Relaxed structures from a DFT study of these cases:
- Cl in place of one Sc atom 2.6 Å below the Sc-terminated ScSi(010) surface; axes c < a < b
- Cl in place of one Sc atom 4.8 Å below the Sc-terminated ScSi(010) surface; axes c < a < b

They can include metastable forms, forms that only their symmetry keeps from distorting, and reference structures, such as a clean host or a free molecule. Many lattices were held, and may come from another functional. Learned potentials proposed many of the starting structures, and made any amorphous part.

A slab (1 Cl, 23 Sc and 24 Si atoms), relaxed in rev-vdW-DF2 with the first 16 atoms held:
48
Lattice="7.9506 0 0 -3.9753 7.3165 0 0 0 26.1" pbc="T T F"
Sc 1.988 2.744 5.5
Sc 5.963 2.744 5.5
Sc -1.988 6.402 5.5
Sc 1.988 6.402 5.5
Si 0 0.915 6.062
Si 3.975 0.915 6.062
Si 0 4.573 6.062
Si 3.975 4.573 6.062
Si 0 2.744 7.682
Si 3.975 2.744 7.682
Si 0 6.402 7.682
Si 3.975 6.402 7.682
Sc 1.988 0.915 8.244
Sc 5.963 0.915 8.244
Sc -1.988 4.573 8.244
Sc 1.988 4.573 8.244
Sc -0.003 2.743 10.434
Sc 3.973 2.743 10.434
Sc 0 6.403 10.433
Sc 3.971 6.403 10.433
Si 1.985 0.917 10.999
Si 5.961 0.914 10.997
Si -1.99 4.568 10.995
Si 1.985 4.573 10.999
Si 1.985 2.742 12.619
Si 5.96 2.741 12.612
Si -1.991 6.402 12.599
Si 1.985 6.403 12.611
Sc -0.001 0.913 13.193
Sc 3.97 0.913 13.193
Sc -0.002 4.571 13.173
Sc 3.971 4.571 13.174
Sc -1.993 6.412 15.347
Sc 1.983 2.743 15.407
Sc 5.958 2.704 15.368
Sc 1.983 6.417 15.366
Si -0.013 4.556 15.921
Si 3.978 4.557 15.922
Si 0.012 0.93 15.966
Si 3.953 0.929 15.967
Si -0.122 6.395 17.467
Si 4.088 6.396 17.467
Si 0.049 2.75 17.573
Si 3.915 2.75 17.574
Sc -1.993 4.524 18.026
Sc 5.958 0.782 18.17
Sc 1.983 4.759 18.165
Cl 1.98 6.474 20.163

A slab (1 Cl, 23 Sc and 24 Si atoms), relaxed in rev-vdW-DF2 with the first 16 atoms held:
48
Lattice="7.9506 0 0 -3.9753 7.3165 0 0 0 26.1" pbc="T T F"
Sc 1.988 2.744 5.5
Sc 5.963 2.744 5.5
Sc -1.988 6.402 5.5
Sc 1.988 6.402 5.5
Si 0 0.915 6.062
Si 3.975 0.915 6.062
Si 0 4.573 6.062
Si 3.975 4.573 6.062
Si 0 2.744 7.682
Si 3.975 2.744 7.682
Si 0 6.402 7.682
Si 3.975 6.402 7.682
Sc 1.988 0.915 8.244
Sc 5.963 0.915 8.244
Sc -1.988 4.573 8.244
Sc 1.988 4.573 8.244
Sc -0.002 2.742 10.435
Sc 3.974 2.742 10.434
Sc -0.001 6.403 10.434
Sc 3.973 6.403 10.435
Si 1.986 0.915 11.001
Si 5.961 0.914 10.994
Si -1.99 4.572 10.997
Si 1.986 4.573 10.997
Si 1.985 2.742 12.614
Si 5.961 2.742 12.606
Si -1.99 6.403 12.613
Si 1.985 6.404 12.606
Sc -0.003 0.914 13.2
Sc 3.973 0.914 13.201
Sc -0.003 4.573 13.17
Sc 3.973 4.573 13.17
Sc 1.983 2.724 15.385
Sc 5.959 2.721 15.355
Sc -1.991 6.42 15.382
Sc 1.984 6.422 15.355
Si -0.005 4.571 15.914
Si 3.971 4.572 15.914
Si 0.004 0.914 15.978
Si 3.961 0.914 15.979
Si 0.06 2.763 17.53
Si 3.908 2.763 17.531
Si -0.07 6.381 17.527
Si 4.036 6.38 17.526
Sc -1.992 4.511 18.033
Sc 1.984 4.638 18.037
Sc 5.958 0.909 18.198
Cl 5.954 0.843 20.535

A slab (1 Cl, 23 Sc and 24 Si atoms), relaxed in rev-vdW-DF2 with the first 16 atoms held:
48
Lattice="7.9506 0 0 -3.9753 7.3165 0 0 0 26.1" pbc="T T F"
Sc 1.988 2.744 5.5
Sc 5.963 2.744 5.5
Sc -1.988 6.402 5.5
Sc 1.988 6.402 5.5
Si 0 0.915 6.062
Si 3.975 0.915 6.062
Si 0 4.573 6.062
Si 3.975 4.573 6.062
Si 0 2.744 7.682
Si 3.975 2.744 7.682
Si 0 6.402 7.682
Si 3.975 6.402 7.682
Sc 1.988 0.915 8.244
Sc 5.963 0.915 8.244
Sc -1.988 4.573 8.244
Sc 1.988 4.573 8.244
Sc 0 2.766 10.444
Sc 3.972 2.766 10.444
Sc 0.001 6.411 10.434
Sc 3.971 6.411 10.434
Si 1.986 0.876 10.907
Si 5.961 0.957 11.014
Si -1.99 4.588 11.031
Si 1.986 4.597 11.022
Si 1.986 2.648 12.446
Si -1.99 6.45 12.629
Si 1.986 6.476 12.589
Si 5.96 2.785 12.679
Sc -0.009 0.945 13.21
Sc 3.98 0.945 13.21
Sc -0.003 4.617 13.262
Sc 3.973 4.617 13.262
Cl 1.985 3.929 14.697
Sc 5.959 2.999 15.446
Sc -1.992 6.663 15.42
Sc 1.984 6.584 15.459
Si 0.019 1.214 15.992
Si 3.949 1.215 15.992
Si -0.13 4.907 16.17
Si 4.098 4.906 16.171
Si -0.034 3.04 17.666
Si 4.001 3.04 17.667
Si -0.029 6.736 17.734
Si 3.996 6.736 17.735
Sc 1.984 1.297 17.99
Sc 1.984 4.845 18.029
Sc 5.959 1.2 18.104
Sc -1.991 4.896 18.252

A slab (1 Cl, 23 Sc and 24 Si atoms), relaxed in rev-vdW-DF2 with the first 16 atoms held:
48
Lattice="7.9506 0 0 -3.9753 7.3165 0 0 0 26.1" pbc="T T F"
Sc 1.988 2.744 5.5
Sc 5.963 2.744 5.5
Sc -1.988 6.402 5.5
Sc 1.988 6.402 5.5
Si 0 0.915 6.062
Si 3.975 0.915 6.062
Si 0 4.573 6.062
Si 3.975 4.573 6.062
Si 0 2.744 7.682
Si 3.975 2.744 7.682
Si 0 6.402 7.682
Si 3.975 6.402 7.682
Sc 1.988 0.915 8.244
Sc 5.963 0.915 8.244
Sc -1.988 4.573 8.244
Sc 1.988 4.573 8.244
Sc -0.027 2.743 10.4
Sc 3.979 2.743 10.446
Sc 0.002 6.404 10.45
Sc 3.977 6.397 10.45
Si 1.978 0.887 10.973
Si 5.969 0.905 11.02
Si -1.982 4.579 11.02
Si 1.978 4.598 10.973
Si 1.91 2.742 12.438
Si 6.001 2.742 12.613
Si -1.963 6.414 12.67
Si 2.012 6.387 12.67
Sc 0.026 0.932 13.239
Sc 3.981 0.916 13.201
Sc 0.026 4.552 13.239
Sc 3.981 4.569 13.201
Cl 3.343 2.742 14.792
Sc 6 2.742 15.458
Sc -1.864 6.354 15.488
Sc 2.111 6.447 15.488
Si 0.18 0.95 16.037
Si 0.18 4.533 16.036
Si 4.102 0.778 16.258
Si 4.101 4.706 16.258
Si 0.152 2.742 17.656
Si 0.159 6.325 17.846
Si 4.134 6.474 17.845
Si 4.126 2.741 17.852
Sc 2.139 0.951 18.102
Sc 2.139 4.533 18.102
Sc 6.112 0.938 18.164
Sc -1.839 4.545 18.163

A slab (1 Cl, 23 Sc and 24 Si atoms), relaxed in rev-vdW-DF2 with the first 16 atoms held:
48
Lattice="7.9506 0 0 -3.9753 7.3165 0 0 0 26.1" pbc="T T F"
Sc 1.988 2.744 5.5
Sc 5.963 2.744 5.5
Sc -1.988 6.402 5.5
Sc 1.988 6.402 5.5
Si 0 0.915 6.062
Si 3.975 0.915 6.062
Si 0 4.573 6.062
Si 3.975 4.573 6.062
Si 0 2.744 7.682
Si 3.975 2.744 7.682
Si 0 6.402 7.682
Si 3.975 6.402 7.682
Sc 1.988 0.915 8.244
Sc 5.963 0.915 8.244
Sc -1.988 4.573 8.244
Sc 1.988 4.573 8.244
Sc -0.003 2.753 10.442
Sc 3.973 2.754 10.416
Sc -0.002 6.392 10.442
Sc 3.973 6.387 10.415
Si 1.984 0.914 10.985
Si 5.962 0.914 10.985
Si -1.977 4.571 11.01
Si 1.972 4.571 11.01
Si 1.948 2.735 12.564
Si 5.997 2.735 12.565
Si -1.958 6.408 12.561
Si 1.951 6.407 12.561
Sc 3.972 4.568 13.142
Sc -0.003 0.843 13.166
Sc 3.972 0.978 13.16
Cl -0.004 4.604 14.197
Sc 1.903 2.768 15.384
Sc 6.037 2.768 15.384
Sc -1.91 6.341 15.38
Sc 1.9 6.341 15.38
Si -0.005 0.885 15.923
Si 3.97 0.911 15.917
Si 3.97 4.556 15.9
Si -0.006 4.532 16.543
Si 3.97 2.718 17.586
Si 3.97 6.385 17.586
Si -0.006 6.464 17.837
Si -0.005 2.629 17.879
Sc 1.984 0.89 18.025
Sc 5.956 0.89 18.025
Sc -2.085 4.551 18.098
Sc 2.074 4.552 18.098

A slab (1 Cl, 23 Sc and 24 Si atoms), relaxed in rev-vdW-DF2 with the first 16 atoms held:
48
Lattice="7.9506 0 0 -3.9753 7.3165 0 0 0 26.1" pbc="T T F"
Sc 1.988 2.744 5.5
Sc 5.963 2.744 5.5
Sc -1.988 6.402 5.5
Sc 1.988 6.402 5.5
Si 0 0.915 6.062
Si 3.975 0.915 6.062
Si 0 4.573 6.062
Si 3.975 4.573 6.062
Si 0 2.744 7.682
Si 3.975 2.744 7.682
Si 0 6.402 7.682
Si 3.975 6.402 7.682
Sc 1.988 0.915 8.244
Sc 5.963 0.915 8.244
Sc -1.988 4.573 8.244
Sc 1.988 4.573 8.244
Sc -0.007 2.762 10.449
Sc 3.989 2.768 10.434
Sc -0.008 6.383 10.449
Sc 3.989 6.376 10.434
Si 5.961 0.836 10.975
Si 1.986 0.992 10.975
Si -1.969 4.572 10.958
Si 1.986 4.572 11.025
Si 6.006 2.633 12.475
Si -1.945 6.512 12.475
Si 1.944 2.796 12.65
Si 1.944 6.348 12.649
Sc 0.032 0.852 13.21
Sc 4.007 0.977 13.21
Sc 4.081 4.573 13.23
Cl -1.058 4.573 13.954
Sc 6.114 2.743 15.473
Sc 2.104 2.762 15.466
Sc -1.836 6.405 15.473
Sc 2.103 6.387 15.466
Si 0.129 0.94 16.003
Si 4.105 0.892 16.005
Si 4.084 4.575 16.052
Si 0.201 4.575 16.329
Si 4.119 2.733 17.7
Si 4.119 6.416 17.699
Si 0.158 2.706 17.824
Si 0.158 6.443 17.825
Sc 2.134 0.91 18.108
Sc 6.11 0.922 18.108
Sc -1.87 4.575 18.126
Sc 2.202 4.574 18.211

A slab (1 Cl, 23 Sc and 24 Si atoms), relaxed in rev-vdW-DF2 with the first 16 atoms held:
48
Lattice="7.9506 0 0 -3.9753 7.3165 0 0 0 26.1" pbc="T T F"
Sc 1.988 2.744 5.5
Sc 5.963 2.744 5.5
Sc -1.988 6.402 5.5
Sc 1.988 6.402 5.5
Si 0 0.915 6.062
Si 3.975 0.915 6.062
Si 0 4.573 6.062
Si 3.975 4.573 6.062
Si 0 2.744 7.682
Si 3.975 2.744 7.682
Si 0 6.402 7.682
Si 3.975 6.402 7.682
Sc 1.988 0.915 8.244
Sc 5.963 0.915 8.244
Sc -1.988 4.573 8.244
Sc 1.988 4.573 8.244
Sc -0.002 2.747 10.448
Sc 3.973 2.762 10.422
Sc -0.002 6.394 10.441
Sc 3.973 6.386 10.417
Si 1.985 0.918 10.998
Si 5.961 0.918 10.998
Si -1.977 4.569 11
Si 1.972 4.569 10.999
Si 1.929 2.752 12.577
Si 6.015 2.75 12.577
Si -1.937 6.396 12.551
Si 1.93 6.395 12.552
Sc -0.003 0.831 13.186
Sc 3.972 1.004 13.166
Sc 3.972 4.579 13.156
Cl -0.003 4.494 14.561
Sc -1.956 6.36 15.315
Sc 1.949 6.36 15.315
Sc 1.861 2.811 15.404
Sc 6.082 2.811 15.404
Si 3.971 0.987 15.909
Si -0.004 0.888 16.012
Si 3.971 4.551 15.968
Si -0.004 6.252 17.174
Si 3.972 2.793 17.648
Si 3.972 6.365 17.599
Si -0.004 2.658 17.694
Sc 2.105 0.794 18.132
Sc 5.838 0.794 18.132
Sc -1.893 4.642 18.206
Sc 1.886 4.642 18.206
Si -0.004 6.421 19.488
